Relaxed point defects in ZnN6 (P21/c)

Each is one defect in a periodic cell, named by the atoms that it adds and removes. Nearby atoms may have rearranged, and its site needn't be the most stable one. Unless it was free, the lattice is the bulk crystal's, which may come from another functional.

One interstitial N atom (N97Zn16, charge -2, atomic moments summing to 0.7 μB), loosely relaxed in r2SCAN+rVV10:
113
Lattice="-6.1083 0 6.7497 -7.6254 0 -6.8129 0 -16.0526 0" pbc="T T T"
Zn -7.676 -14.769 -6.153
N -7.296 -4.085 -6.083
N -7.47 -0.702 -5.885
N -7.237 -4.947 -5.332
N -6.225 -9.256 -5.172
N -5.904 -12.954 -4.898
N -6.994 -1.238 -4.908
N -9.301 -8.651 -4.536
N -7.2 -5.872 -4.533
N -9.22 -11.977 -4.321
N -5.851 -12.039 -4.209
N -5.783 -8.74 -4.165
Zn -8.938 -6.709 -4.135
Zn -5.498 -6.783 -4.022
N -6.553 -1.744 -3.971
N -9.965 -1.506 -3.583
N -7.838 -15.051 -3.32
N -4.251 -14.626 -3.169
Zn -9.345 -9.324 -2.627
N -11.015 -10.378 -2.454
N -5.24 -3.996 -2.531
N -8.493 -4.102 -2.403
N -7.369 -15.23 -2.287
N -7.604 -10.283 -2.256
N -3.861 -15.051 -2.171
N -10.791 -14.99 -2.237
N -3.958 -10.251 -2.19
N -8.92 -7.405 -2.215
N -7.535 -11.438 -1.951
Zn -5.735 -9.262 -1.957
N -5.483 -7.243 -2.029
N -8.404 -3.155 -1.763
N -5.135 -3.098 -1.829
N -7.415 -12.564 -1.708
N -10.895 -11.338 -1.708
N -3.77 -11.348 -1.689
N -11.832 -3.308 -1.716
N -10.308 -15.418 -1.21
N -6.89 -15.382 -1.178
N -3.566 -12.382 -1.232
N -11.888 -7.14 -1.18
N -1.604 -7.089 -1.179
N -8.511 -6.897 -1.193
N -3.446 -15.478 -1.119
N -4.976 -6.576 -1.15
N -1.596 -2.268 -1.102
N -11.805 -2.238 -1.127
N -8.355 -2.136 -1.09
N -5.036 -2.125 -1.094
N -10.746 -12.221 -0.991
Zn -10.123 -1.327 -0.706
Zn -3.272 -1.378 -0.582
Zn -6.694 -1.228 -0.443
N -4.498 -5.925 -0.334
N -1.2 -6.678 -0.184
N -8.114 -6.405 -0.233
Zn -6.762 -13.635 -0.066
N -11.472 -6.827 -0.138
N -5.885 -9.682 0.088
N -9.377 -9.495 0.136
N -2.304 -9.712 0.264
N -5.813 -10.998 0.45
N -12.749 -9.75 0.624
Zn -10.229 -14.642 0.661
N -5.482 -8.598 0.74
Zn -3.622 -14.699 0.828
N -8.576 -13.57 0.926
N -5.142 -13.513 0.963
N -10.021 -3.901 0.961
N -6.552 -3.783 1.017
N -12.039 -13.938 1.124
N -8.91 -9.074 1.102
N -1.775 -13.921 1.152
N -1.999 -9.192 1.242
N -3.13 -3.701 1.188
N -10.003 -0.548 1.15
N -3.319 -0.613 1.277
N -6.659 -0.621 1.407
N -5.201 -11.301 1.608
N -9.957 -4.849 1.603
N -8.633 -12.623 1.696
N -6.495 -4.739 1.652
N -3.057 -4.71 1.732
N -1.685 -12.919 1.842
N -4.773 -12.551 1.751
N -5.102 -8.553 1.972
N -8.414 -8.642 2.116
N -9.628 -1.078 2.172
N -9.894 -5.856 2.291
N -6.433 -5.756 2.318
N -3.015 -5.786 2.299
N -2.812 -1.068 2.277
N -8.645 -11.731 2.417
N -6.233 -1.096 2.406
Zn -4.716 -6.797 2.725
Zn -8.129 -6.695 2.681
N -9.276 -1.585 3.141
Zn -5.014 -10.058 3.187
N -5.808 -1.529 3.404
N -3.621 -14.593 3.598
N -7.059 -14.118 3.639
Zn -8.342 -9.469 3.967
N -6.641 -10.414 4.357
N -6.621 -14.705 4.522
N -8.156 -7.516 4.528
N -7.949 -4.313 4.48
N -4.694 -7.508 4.579
N -4.29 -4.313 4.552
N -7.828 -3.32 5.043
N -6.531 -11.286 5.205
N -6.146 -15.315 5.463
Zn -5.95 -1.262 5.612
N -6.389 -12.098 6.003

Zn in place of one N atom (N95Zn17, charge +1), loosely relaxed in r2SCAN+rVV10:
112
Lattice="-6.1083 0 6.7497 -7.6254 0 -6.8129 0 -16.0526 0" pbc="T T T"
Zn -7.717 -14.771 -6.091
N -7.394 -4.002 -5.726
N -7.607 -0.676 -5.659
N -7.299 -4.95 -5.089
N -5.981 -12.812 -5.031
N -8.919 -8.839 -4.89
N -5.585 -8.679 -4.63
N -7.143 -1.164 -4.648
N -5.898 -11.842 -4.425
N -7.221 -5.97 -4.416
N -9.259 -11.935 -4.341
Zn -5.454 -6.73 -4.021
Zn -8.902 -6.964 -3.837
N -6.713 -1.623 -3.687
N -10.22 -1.481 -3.628
Zn -9.015 -10.102 -3.403
N -7.828 -14.591 -3.246
N -4.39 -14.501 -3.222
Zn -5.623 -9.522 -2.803
N -8.781 -3.934 -2.815
N -3.871 -10.345 -2.417
N -5.267 -4.296 -2.366
N -7.409 -15.031 -2.269
N -3.984 -14.979 -2.258
N -7.363 -10.371 -2.349
N -10.714 -10.262 -2.326
N -10.851 -14.931 -2.207
N -5.347 -7.58 -2.199
N -8.653 -3.127 -2.013
N -12.026 -3.273 -1.853
N -5.189 -3.317 -1.772
N -7.253 -11.381 -1.662
N -3.771 -11.329 -1.699
Zn -9.156 -7.854 -1.64
N -10.636 -11.146 -1.474
N -11.773 -7.058 -1.44
N -6.959 -15.486 -1.24
N -3.546 -15.476 -1.242
N -10.438 -15.439 -1.188
N -11.989 -2.264 -1.163
N -1.684 -2.308 -1.177
N -4.989 -7.103 -1.149
N -1.485 -6.915 -1.103
N -7.618 -5.81 -1.107
N -8.556 -2.262 -1.15
N -5.124 -2.276 -1.139
N -7.118 -12.307 -1.003
N -3.654 -12.245 -1.019
N -10.529 -11.954 -0.67
Zn -10.285 -1.364 -0.713
Zn -6.835 -1.393 -0.667
Zn -3.399 -1.391 -0.736
N -11.07 -6.668 -0.601
N -4.657 -6.63 -0.152
N -0.969 -6.513 -0.163
N -2.467 -9.406 -0.051
N -7.857 -5.482 -0.069
N -12.516 -9.537 0.08
N -9.067 -8.902 0.071
N -5.741 -9.765 0.155
Zn -6.978 -14.655 0.608
Zn -3.582 -14.737 0.629
Zn -10.387 -14.708 0.712
N -1.891 -9.133 0.908
N -2.964 -4.005 0.995
N -10.182 -3.799 0.979
N -1.846 -13.854 1.131
N -12.139 -13.842 1.068
N -8.685 -13.788 1.064
N -5.253 -13.81 1.098
N -5.301 -9.295 1.107
N -12.116 -9.117 1.073
N -8.643 -8.68 1.136
N -3.383 -0.622 1.132
N -10.241 -0.618 1.17
N -6.84 -0.55 1.181
N -6.201 -3.605 1.347
N -8.6 -12.678 1.57
N -2.924 -4.977 1.602
N -10.038 -4.757 1.589
N -1.757 -12.866 1.807
N -5.156 -12.828 1.816
N -6.248 -4.644 1.826
N -8.489 -11.634 2.03
N -4.821 -8.797 2.105
N -8.212 -8.441 2.214
N -2.912 -6.021 2.241
N -9.888 -5.8 2.214
N -9.818 -1.115 2.191
N -2.975 -1.068 2.184
N -6.389 -0.949 2.233
N -6.342 -5.766 2.308
N -5.033 -11.915 2.499
Zn -4.688 -6.831 2.497
Zn -8.13 -6.273 2.985
N -9.421 -1.59 3.159
N -5.965 -1.336 3.229
N -3.611 -14.45 3.633
N -7.082 -14.345 3.639
Zn -4.869 -9.51 3.987
Zn -8.307 -9.286 4.127
N -7.998 -4.25 4.247
N -4.453 -4.22 4.315
N -6.617 -10.273 4.47
N -4.821 -7.491 4.476
N -6.701 -14.879 4.583
N -8.143 -7.338 4.645
N -7.879 -3.308 4.894
N -6.558 -11.241 5.214
N -6.296 -15.438 5.58
N -6.468 -12.143 5.917
Zn -6.083 -1.358 5.978

Zn in place of one N atom (N95Zn17, charge +3), loosely relaxed in r2SCAN+rVV10:
112
Lattice="-6.1083 0 6.7497 -7.6254 0 -6.8129 0 -16.0526 0" pbc="T T T"
Zn -7.63 -14.671 -6.209
N -6.888 -10.151 -6.135
N -7.414 -3.836 -5.998
N -7.594 -0.583 -5.622
N -6.31 -9.463 -5.428
N -7.262 -4.737 -5.314
N -5.905 -12.897 -4.816
N -9.115 -8.73 -4.655
N -5.707 -8.712 -4.66
Zn -8.858 -6.768 -4.649
N -7.143 -5.74 -4.608
N -7.117 -1.006 -4.591
N -9.158 -11.791 -4.483
N -5.792 -12.068 -4.033
N -6.673 -1.404 -3.607
N -10.187 -1.347 -3.557
Zn -5.598 -5.834 -3.421
N -4.322 -14.649 -3.268
Zn -8.99 -10.151 -3.27
N -7.824 -14.337 -3.093
N -8.64 -3.921 -2.804
Zn -5.577 -9.289 -2.706
N -5.188 -4.038 -2.706
N -3.823 -10.15 -2.362
N -3.908 -15.063 -2.283
N -10.704 -10.31 -2.276
N -7.31 -10.189 -2.276
N -7.365 -14.829 -2.162
N -10.805 -14.726 -2.171
N -5.383 -7.301 -2.169
N -8.587 -6.918 -2.204
N -8.569 -3.075 -2.032
N -12.014 -3.257 -1.852
N -5.12 -3.177 -1.94
N -3.808 -11.214 -1.749
N -7.194 -11.132 -1.489
N -12.088 -6.956 -1.364
N -10.61 -10.999 -1.256
N -3.464 -15.497 -1.237
N -6.864 -15.35 -1.185
N -10.414 -15.316 -1.187
N -3.768 -12.198 -1.166
N -8.688 -6.496 -1.178
N -5.067 -2.259 -1.18
N -11.948 -2.231 -1.192
N -8.526 -2.173 -1.211
N -4.88 -6.954 -1.113
N -1.598 -7.042 -1.062
N -1.672 -2.355 -1.142
Zn -10.256 -1.243 -0.883
Zn -6.834 -1.262 -0.831
N -7.051 -11.986 -0.743
Zn -3.34 -1.357 -0.643
N -11.575 -6.553 -0.385
N -10.485 -11.607 -0.297
N -1.144 -6.678 -0.069
N -4.396 -6.625 -0.127
N -5.568 -9.482 0.021
N -2.315 -9.633 0.129
N -6.652 -4.469 0.179
N -9.176 -8.767 0.432
Zn -3.476 -14.67 0.586
Zn -10.338 -14.697 0.756
Zn -6.91 -14.743 0.77
N -9.977 -3.972 0.796
N -5.121 -9.136 1.017
Zn -10.64 -7.534 1
N -12.077 -13.79 1.101
N -8.611 -13.815 1.118
N -5.169 -13.777 1.112
N -1.764 -13.803 1.138
N -1.918 -9.182 1.103
N -6.56 -5.141 1.103
N -6.693 -0.667 1.094
N -10.192 -0.636 1.08
N -3.235 -3.78 1.196
N -3.348 -0.547 1.178
N -8.427 -8.837 1.344
N -9.904 -4.912 1.432
N -1.669 -12.775 1.75
N -5.085 -12.744 1.722
N -3.097 -4.779 1.739
N -8.521 -12.815 1.814
N -4.65 -8.764 2.077
N -9.87 -5.95 2.142
N -6.464 -5.878 2.08
N -9.766 -1.18 2.073
N -6.351 -1.242 2.107
N -7.654 -8.878 2.227
N -2.942 -0.959 2.245
N -4.983 -11.753 2.296
N -2.983 -5.856 2.318
N -8.402 -11.874 2.458
Zn -4.732 -6.802 2.548
N -9.371 -1.701 3.023
N -6.03 -1.786 3.068
Zn -8.076 -6.029 3.206
N -6.943 -14.64 3.467
Zn -4.78 -10.076 3.552
N -3.542 -14.161 3.706
Zn -8.109 -9.437 4.1
N -4.484 -4.222 4.349
N -8.035 -4.326 4.351
N -6.601 -15.079 4.472
N -5.021 -7.322 4.484
N -6.435 -10.353 4.6
N -8.167 -7.408 4.631
N -7.891 -3.359 4.964
N -6.475 -11.438 5.172
N -6.246 -15.531 5.54
N -6.479 -12.441 5.72
Zn -6.036 -1.404 6.093

Zn in place of one N atom (N95Zn17, charge -1), loosely relaxed in r2SCAN+rVV10:
112
Lattice="-6.1083 0 6.7497 -7.6254 0 -6.8129 0 -16.0526 0" pbc="T T T"
Zn -7.748 -14.598 -6.296
N -7.586 -0.513 -5.629
N -7.362 -3.706 -5.533
N -7.224 -4.766 -5.104
N -8.772 -8.728 -4.853
N -6.029 -12.877 -4.849
N -5.622 -8.837 -4.791
N -7.076 -5.885 -4.647
N -7.165 -0.92 -4.57
N -9.344 -11.824 -4.503
Zn -8.769 -6.809 -4.112
N -5.984 -12.066 -4.043
N -10.177 -1.538 -3.619
N -6.767 -1.306 -3.562
N -4.485 -14.583 -3.17
N -7.95 -14.387 -3.123
N -5.255 -3.942 -2.882
Zn -5.621 -9.207 -2.804
Zn -9.134 -8.927 -2.745
N -5.174 -7.289 -2.647
N -10.731 -10.107 -2.359
N -10.927 -14.978 -2.276
N -3.974 -10.24 -2.307
N -4.059 -15.029 -2.2
N -7.541 -14.895 -2.177
N -7.408 -9.887 -2.247
N -8.936 -4.44 -2.095
N -5.18 -3.137 -2.073
N -12.028 -3.24 -1.886
N -10.578 -11.186 -1.812
Zn -9.85 -6.647 -1.796
N -4.824 -6.68 -1.666
N -8.743 -3.392 -1.653
N -3.965 -11.261 -1.644
N -7.358 -10.898 -1.559
N -10.443 -12.205 -1.298
N -10.502 -15.451 -1.244
N -3.602 -15.505 -1.184
N -7.105 -15.438 -1.183
N -8.59 -2.281 -1.193
N -5.136 -2.262 -1.214
N -1.541 -6.713 -1.106
N -11.996 -2.282 -1.127
N -1.699 -2.27 -1.121
N -3.917 -12.226 -1.022
N -7.284 -11.842 -0.91
N -12.194 -7.353 -0.805
Zn -6.85 -1.366 -0.832
N -4.493 -6.065 -0.742
Zn -10.298 -1.352 -0.705
Zn -3.437 -1.435 -0.655
N -7.947 -6.592 -0.476
N -11.194 -6.671 -0.368
N -1.157 -6.083 -0.229
N -7.081 -7.074 0.035
N -2.286 -9.55 0.064
N -5.475 -9.409 0.183
N -12.524 -10.269 0.255
N -9.126 -9.572 0.397
Zn -10.449 -14.618 0.595
Zn -7.029 -14.762 0.732
Zn -3.583 -14.705 0.667
N -6.532 -3.945 0.943
N -12.165 -13.756 1.047
N -1.736 -9.131 0.993
N -3.141 -3.782 1.034
N -5.313 -13.867 1.108
N -8.724 -13.81 1.072
N -1.862 -13.833 1.059
N -12.138 -9.567 1.08
N -9.878 -3.679 1.078
N -6.811 -0.692 1.096
N -10.254 -0.54 1.132
N -5.109 -8.987 1.192
N -3.407 -0.628 1.19
N -8.689 -9.129 1.368
N -9.692 -4.717 1.541
N -2.991 -4.785 1.575
N -5.24 -12.807 1.714
N -1.801 -12.791 1.703
Zn -11.396 -6.862 1.655
N -6.365 -4.831 1.658
N -8.643 -12.859 1.84
N -9.59 -5.831 2.017
N -2.866 -5.852 2.148
N -6.369 -1.195 2.106
N -4.717 -8.552 2.25
N -2.965 -1.095 2.216
N -9.782 -0.992 2.153
N -5.138 -11.816 2.281
N -8.226 -8.651 2.381
N -6.24 -5.791 2.399
N -8.536 -11.978 2.563
Zn -7.993 -6.67 2.833
Zn -4.481 -6.596 3.08
N -5.957 -1.666 3.071
N -9.339 -1.417 3.124
N -7.181 -14.758 3.481
N -3.7 -14.523 3.56
Zn -4.955 -9.353 4.102
N -7.979 -4.123 4.166
N -4.445 -4.13 4.207
Zn -8.317 -9.311 4.393
N -6.726 -15.147 4.463
N -6.612 -10.364 4.504
N -8.059 -7.344 4.692
N -4.831 -7.512 4.758
N -7.88 -3.233 4.88
N -6.548 -11.458 5.027
N -6.244 -15.55 5.497
N -6.47 -12.496 5.515
Zn -6.099 -1.446 6.162

Zn in place of one N atom (N95Zn17, charge -3), loosely relaxed in r2SCAN+rVV10:
112
Lattice="-6.1083 0 6.7497 -7.6254 0 -6.8129 0 -16.0526 0" pbc="T T T"
Zn -7.831 -14.512 -6.384
N -7.732 -0.437 -5.719
N -8.542 -8.556 -5.219
N -7.453 -3.841 -5.124
N -6.007 -12.999 -4.843
Zn -5.494 -7.032 -4.794
N -5.599 -9.072 -4.694
N -7.354 -4.925 -4.74
N -7.199 -0.82 -4.703
N -9.368 -11.783 -4.52
N -7.237 -6.059 -4.32
N -5.91 -12.257 -3.977
Zn -8.893 -7.146 -3.677
N -10.197 -1.577 -3.719
N -6.698 -1.178 -3.73
N -4.507 -14.731 -3.297
N -8.081 -14.363 -3.283
N -5.262 -3.953 -2.896
Zn -5.618 -9.367 -2.69
N -5.1 -7.432 -2.71
N -11.012 -15.05 -2.383
N -4.105 -15.109 -2.289
N -7.599 -14.827 -2.349
N -3.878 -10.31 -2.309
N -10.75 -10.23 -2.289
N -7.34 -10.175 -2.166
N -11.698 -4.231 -2.224
Zn -9.144 -8.844 -2.053
N -8.856 -4.387 -2.111
N -5.225 -3.123 -2.11
N -3.886 -11.399 -1.767
N -10.612 -11.326 -1.797
Zn -2.19 -9.348 -1.845
N -4.709 -6.753 -1.786
N -8.506 -3.321 -1.779
N -7.263 -11.153 -1.455
N -10.594 -15.55 -1.366
N -7.082 -15.318 -1.369
N -10.432 -12.368 -1.33
N -3.866 -12.435 -1.269
N -8.547 -2.189 -1.311
N -5.2 -2.231 -1.271
N -3.678 -15.519 -1.234
N -1.325 -6.729 -1.174
N -12.199 -2.275 -1.234
N -1.777 -2.197 -1.148
N -4.332 -6.103 -0.911
Zn -10.57 -5.038 -0.868
Zn -10.442 -1.584 -0.882
Zn -6.88 -1.24 -0.932
N -7.222 -12.086 -0.777
Zn -3.502 -1.431 -0.685
N -11.902 -7.535 -0.586
N -7.849 -6.471 -0.597
N -0.958 -6.022 -0.353
N -9.161 -9.292 0.043
N -11.229 -6.612 0.041
N -2.372 -9.698 0.133
N -5.531 -9.311 0.105
N -7.016 -6.775 0.078
N -12.493 -10.507 0.357
Zn -10.524 -14.757 0.469
Zn -7.074 -14.569 0.501
Zn -3.628 -14.696 0.628
N -1.641 -9.106 0.862
N -9.767 -4.021 0.852
N -6.84 -0.5 0.948
N -8.844 -13.859 0.969
N -12.197 -13.812 0.996
N -5.341 -13.795 1.02
N -1.94 -13.731 0.953
N -8.66 -8.959 1.043
N -10.279 -0.656 0.984
N -2.987 -4.011 1.068
N -3.485 -0.612 1.14
N -12.114 -9.8 1.182
N -5.219 -8.979 1.178
N -6.387 -3.851 1.179
N -8.825 -12.808 1.594
N -1.861 -12.72 1.647
N -9.497 -4.892 1.596
N -5.265 -12.765 1.676
N -2.881 -4.963 1.711
N -6.228 -4.751 1.879
N -9.818 -1.106 2.007
N -6.433 -0.954 1.997
N -8.171 -8.674 2.089
N -3.011 -1.104 2.145
N -8.769 -11.827 2.183
N -5.171 -11.807 2.296
N -4.902 -8.581 2.257
N -9.325 -5.81 2.322
N -2.828 -5.97 2.391
N -6.082 -5.725 2.594
Zn -7.684 -6.877 2.772
N -9.38 -1.548 2.977
N -6.051 -1.371 2.997
N -7.286 -14.533 3.403
N -3.78 -14.585 3.451
Zn -4.395 -6.002 3.728
Zn -4.839 -9.242 4.115
N -7.94 -4.122 4.229
N -6.858 -14.97 4.378
N -6.536 -10.292 4.546
N -7.824 -7.449 4.666
N -4.887 -3.306 4.867
N -7.908 -3.195 4.897
N -6.43 -11.409 5.005
N -4.514 -7.507 4.961
N -6.404 -15.42 5.402
N -6.32 -12.47 5.437
Zn -6.154 -1.314 5.996

Zn in place of one N atom (N95Zn17, charge +2, atomic moments summing to 0.7 μB), loosely relaxed in r2SCAN+rVV10:
112
Lattice="-6.1083 0 6.7497 -7.6254 0 -6.8129 0 -16.0526 0" pbc="T T T"
Zn -7.678 -14.603 -6.203
N -7.44 -3.727 -5.86
N -7.605 -0.545 -5.588
N -6.143 -9.344 -5.471
N -7.271 -4.651 -5.206
N -5.862 -12.88 -4.868
N -5.456 -8.64 -4.733
N -9.019 -8.488 -4.576
N -7.14 -0.98 -4.56
N -9.28 -11.737 -4.476
N -7.147 -5.663 -4.525
N -5.721 -12.021 -4.124
Zn -8.895 -6.516 -4.071
Zn -5.477 -5.976 -3.569
N -10.191 -1.415 -3.59
N -6.7 -1.398 -3.581
N -4.324 -14.643 -3.268
N -7.827 -14.29 -3.125
Zn -8.992 -9.403 -2.807
Zn -5.451 -9.299 -2.805
N -5.093 -4.133 -2.742
N -8.736 -4.13 -2.6
N -3.935 -15.068 -2.277
N -7.22 -10.11 -2.348
N -3.727 -10.13 -2.291
N -10.829 -14.783 -2.224
N -7.377 -14.814 -2.208
N -10.711 -10.179 -2.193
N -5.355 -7.326 -2.187
N -8.96 -7.316 -2.113
N -5.074 -3.25 -1.998
N -8.623 -3.196 -1.944
N -12.084 -3.297 -1.779
N -3.732 -11.204 -1.703
N -7.171 -11.106 -1.627
N -10.594 -11.083 -1.361
N -12.237 -7.098 -1.346
N -3.523 -15.515 -1.223
N -10.398 -15.352 -1.243
N -6.89 -15.368 -1.241
N -5.065 -2.318 -1.248
N -1.678 -2.347 -1.168
N -11.983 -2.229 -1.192
N -8.539 -2.207 -1.235
N -3.713 -12.206 -1.147
N -4.911 -6.967 -1.113
N -9.125 -6.773 -1.084
N -1.673 -6.762 -1.016
Zn -6.818 -1.291 -0.962
N -7.099 -12.023 -0.947
Zn -10.267 -1.273 -0.913
Zn -3.378 -1.385 -0.654
N -10.463 -11.898 -0.57
N -11.802 -6.758 -0.31
N -4.479 -6.632 -0.104
N -1.284 -6.285 -0.051
N -5.534 -9.564 0.047
N -2.141 -9.38 0.182
N -6.681 -4.464 0.169
N -8.998 -9.171 0.536
Zn -3.459 -14.647 0.593
N -12.88 -9.997 0.577
Zn -6.905 -14.775 0.714
Zn -10.343 -14.695 0.682
Zn -10.291 -7.619 0.653
N -9.993 -3.99 0.708
N -5.073 -9.179 1.022
N -6.663 -0.703 0.993
N -10.218 -0.64 1.043
N -8.604 -13.865 1.09
N -12.069 -13.812 1.095
N -5.193 -13.777 1.102
N -1.785 -13.766 1.125
N -6.577 -5.141 1.087
N -3.298 -3.775 1.112
N -1.775 -8.944 1.182
N -3.343 -0.558 1.165
N -9.881 -4.937 1.328
N -8.304 -9.048 1.487
N -5.114 -12.761 1.743
N -1.733 -12.717 1.747
N -3.18 -4.736 1.727
N -8.516 -12.867 1.791
N -9.813 -5.989 2.009
N -6.326 -1.298 1.997
N -9.776 -1.161 2.042
N -4.588 -8.774 2.066
N -6.474 -5.885 2.057
N -2.944 -0.999 2.221
N -8.404 -11.933 2.446
N -5.005 -11.793 2.354
N -7.597 -8.884 2.413
N -3.072 -5.769 2.373
Zn -4.76 -6.817 2.546
N -6.008 -1.861 2.948
N -9.366 -1.657 2.999
Zn -8.083 -6.042 3.171
N -6.953 -14.718 3.463
Zn -4.767 -10.051 3.56
N -3.602 -14.234 3.661
N -8.017 -4.199 4.148
Zn -8.035 -9.276 4.385
N -5.105 -7.43 4.45
N -6.614 -15.122 4.484
N -4.591 -4.299 4.493
N -6.394 -10.365 4.649
N -8.203 -7.263 4.7
N -7.884 -3.303 4.861
N -6.408 -11.451 5.209
N -6.26 -15.541 5.565
N -6.385 -12.47 5.73
Zn -6.064 -1.408 6.154

Zn in place of one N atom (N95Zn17, charge -2, atomic moments summing to 0.7 μB), loosely relaxed in r2SCAN+rVV10:
112
Lattice="-6.1083 0 6.7497 -7.6254 0 -6.8129 0 -16.0526 0" pbc="T T T"
Zn -7.769 -14.604 -6.292
N -7.623 -0.511 -5.661
N -7.335 -3.678 -5.507
N -7.205 -4.737 -5.075
N -6.011 -12.906 -4.884
N -5.634 -8.809 -4.759
N -8.782 -8.657 -4.81
N -7.063 -5.859 -4.621
N -7.117 -0.902 -4.629
N -9.364 -11.789 -4.537
N -5.965 -12.094 -4.079
Zn -8.751 -6.743 -4.003
N -10.129 -1.577 -3.689
N -6.644 -1.27 -3.651
N -4.472 -14.581 -3.195
N -7.957 -14.442 -3.16
N -5.235 -3.96 -2.87
Zn -5.624 -9.162 -2.768
Zn -9.184 -8.772 -2.582
N -5.159 -7.257 -2.594
N -10.956 -15.067 -2.329
N -3.973 -10.195 -2.278
N -10.72 -10.069 -2.304
N -4.049 -15.015 -2.218
N -7.534 -14.943 -2.213
N -7.429 -9.809 -2.21
N -5.162 -3.142 -2.074
N -9.363 -4.408 -1.962
N -10.569 -11.173 -1.81
Zn -9.826 -6.352 -1.732
N -3.963 -11.234 -1.644
N -7.391 -10.858 -1.582
N -4.782 -6.648 -1.624
N -8.499 -3.617 -1.617
N -10.542 -15.552 -1.301
N -10.451 -12.218 -1.346
N -7.082 -15.487 -1.229
N -3.591 -15.482 -1.198
N -8.538 -2.4 -1.196
N -12.033 -2.318 -1.17
N -5.123 -2.255 -1.23
N -1.496 -6.628 -1.107
N -1.698 -2.264 -1.148
N -3.911 -12.215 -1.049
N -7.333 -11.84 -0.989
N -12.191 -7.368 -0.799
Zn -10.223 -1.535 -0.791
Zn -6.907 -1.483 -0.801
N -4.426 -6.029 -0.713
Zn -3.438 -1.419 -0.696
N -11.205 -6.667 -0.365
N -7.938 -6.587 -0.389
N -1.097 -5.978 -0.253
N -7.013 -7.107 -0.046
N -2.293 -9.422 0.083
N -5.504 -9.54 0.239
N -12.525 -10.263 0.302
Zn -10.469 -14.71 0.523
N -9.116 -9.589 0.459
Zn -7.029 -14.771 0.649
Zn -3.59 -14.716 0.674
N -8.748 -13.86 1.009
N -12.157 -13.786 1.013
N -1.878 -13.807 1.041
N -1.737 -9.023 1.025
N -6.431 -3.923 1.009
N -3.112 -3.791 1.041
N -5.328 -13.85 1.063
N -12.146 -9.549 1.12
N -6.771 -0.675 1.083
N -10.273 -0.609 1.069
N -5.124 -9.079 1.228
N -9.901 -3.67 1.156
N -3.401 -0.632 1.153
N -8.684 -9.135 1.428
Zn -11.402 -6.843 1.638
N -2.979 -4.795 1.582
N -9.699 -4.719 1.581
N -5.257 -12.839 1.748
N -1.819 -12.763 1.679
N -6.316 -4.854 1.673
N -8.69 -12.903 1.771
N -9.586 -5.85 2.02
N -2.863 -5.871 2.142
N -6.347 -1.152 2.111
N -9.787 -1.004 2.105
N -2.938 -1.114 2.167
N -4.715 -8.605 2.26
N -5.155 -11.896 2.391
N -8.224 -8.654 2.44
N -6.23 -5.859 2.36
N -8.605 -12.016 2.491
Zn -7.993 -6.669 2.837
Zn -4.468 -6.607 3.09
N -5.946 -1.61 3.087
N -9.327 -1.388 3.088
N -7.182 -14.703 3.462
N -3.727 -14.613 3.502
Zn -4.958 -9.353 4.129
N -7.97 -4.097 4.114
N -4.594 -4.187 4.204
N -6.741 -15.11 4.444
N -6.625 -10.35 4.542
Zn -8.311 -9.25 4.529
N -8.031 -7.282 4.714
N -4.824 -7.52 4.756
N -7.876 -3.215 4.839
N -4.516 -3.284 4.904
N -6.559 -11.443 5.064
N -6.273 -15.527 5.478
N -6.475 -12.482 5.549
Zn -6.091 -1.426 6.126
